Relaxed point defects in Mg7NiO8 (P4/mmm)

Each is one defect in a periodic cell, named by the atoms that it adds and removes. Nearby atoms may have rearranged, and its site needn't be the most stable one. Unless it was free, the lattice is the bulk crystal's, which may come from another functional.

One O vacancy (Mg56Ni8O63), relaxed in r2SCAN+U:
127
Lattice="8.4063 0 -8.3988 0 -8.4063 -8.3988 -8.4063 0 -8.3988" pbc="T T T"
Mg -2.1 -8.402 -23.081
O 0.001 -8.399 -23.082
Mg 2.101 -8.402 -23.081
Ni -1.979 -6.304 -20.997
Ni 1.979 -6.305 -20.997
Mg -2.1 -8.402 -18.913
O 0.001 -8.399 -18.913
Mg 2.101 -8.402 -18.914
O -2.082 -6.305 -18.892
Mg 0 -6.305 -18.862
O 2.084 -6.305 -18.892
O 0.001 -4.21 -18.913
Mg -4.203 -8.404 -16.798
Mg 4.204 -8.404 -16.798
O -4.203 -6.305 -16.798
Mg -2.106 -6.305 -16.79
O 0.001 -6.305 -16.79
Mg 2.107 -6.305 -16.79
O 4.204 -6.305 -16.797
Mg -4.203 -4.205 -16.798
O -2.099 -4.203 -16.798
Mg 0.001 -4.201 -16.791
O 2.1 -4.203 -16.798
O 0.001 -2.102 -16.798
Mg -2.104 -8.404 -14.684
Mg 2.105 -8.404 -14.684
O -6.323 -6.305 -14.704
Mg -4.211 -6.305 -14.669
O -2.1 -6.305 -14.706
Mg 0.001 -6.305 -14.683
O 2.101 -6.305 -14.706
Mg 4.212 -6.305 -14.669
O 6.324 -6.305 -14.704
Mg -6.305 -4.207 -14.682
O -4.207 -4.204 -14.691
Mg -2.104 -4.206 -14.684
O 0.001 -4.204 -14.692
Mg 2.105 -4.206 -14.684
O 4.208 -4.204 -14.691
Mg 6.306 -4.207 -14.682
Mg -4.202 -2.102 -14.683
O -2.099 -2.102 -14.703
Mg 0.001 -2.11 -14.689
O 2.1 -2.102 -14.703
Mg 4.204 -2.102 -14.683
Mg -4.211 -8.389 -12.598
Mg 0 -8.401 -12.598
Mg 4.212 -8.39 -12.598
O -4.173 -6.305 -12.598
Ni -2.102 -6.305 -12.598
O 0.001 -6.305 -12.598
Ni 2.104 -6.305 -12.598
O 4.176 -6.305 -12.598
O -6.321 -4.201 -12.598
Mg -4.211 -4.22 -12.598
O -2.101 -4.2 -12.598
Mg 0.001 -4.208 -12.598
O 2.102 -4.2 -12.598
Mg 4.212 -4.22 -12.598
O 6.323 -4.201 -12.598
O -4.202 -2.101 -12.598
Ni -2.104 -2.108 -12.598
O 0.001 -2.114 -12.598
Ni 2.105 -2.108 -12.598
O 4.204 -2.102 -12.598
Mg 0.001 -0.055 -12.598
O -2.084 -0.002 -12.598
O 2.085 -0.002 -12.598
Mg -2.104 -8.404 -10.513
Mg 2.105 -8.404 -10.513
Mg -4.211 -6.305 -10.528
O -2.1 -6.305 -10.49
Mg 0.001 -6.305 -10.513
O 2.101 -6.305 -10.491
Mg 4.212 -6.305 -10.528
Mg -6.305 -4.207 -10.515
O -4.207 -4.204 -10.506
Mg -2.104 -4.206 -10.513
O 0.001 -4.204 -10.505
Mg 2.105 -4.206 -10.513
O 4.208 -4.204 -10.506
Mg 6.306 -4.207 -10.515
O -6.306 -2.101 -10.494
Mg -4.202 -2.102 -10.513
O -2.099 -2.102 -10.494
Mg 0.001 -2.11 -10.507
O 2.1 -2.102 -10.494
Mg 4.204 -2.102 -10.513
O 6.307 -2.101 -10.494
O -4.198 0.001 -10.506
O 4.199 0.001 -10.506
Mg -2.106 -6.305 -8.406
O 0.001 -6.305 -8.407
Mg 2.107 -6.305 -8.406
Mg -4.203 -4.205 -8.399
O -2.099 -4.203 -8.398
Mg 0.001 -4.201 -8.405
O 2.1 -4.203 -8.398
Mg -6.301 -2.102 -8.399
O -4.202 -2.102 -8.399
Mg -2.104 -2.102 -8.398
O 0.001 -2.102 -8.399
Mg 2.105 -2.102 -8.399
O 4.204 -2.102 -8.399
Mg 6.302 -2.102 -8.399
O -6.306 0 -8.398
O -2.099 0 -8.4
Mg 0.001 -0.002 -8.392
O 2.1 0 -8.399
O 6.307 0 -8.398
Mg 0 -6.305 -6.335
O 0.001 -4.21 -6.284
O -2.099 -2.101 -6.304
Mg 0.001 -2.093 -6.291
O 2.1 -2.101 -6.304
O -4.207 0.001 -6.292
O 0 0.001 -6.293
O 4.208 0.001 -6.292
Mg 0 -4.148 -4.199
Ni -2.104 -2.095 -4.199
O 0.001 -2.089 -4.199
Ni 2.105 -2.095 -4.199
O -2.101 -0.003 -4.199
O 2.102 -0.003 -4.199
Mg 0.001 -2.093 -2.108
O 0 0.001 -2.106
Mg 0.001 -0.002 -0.007
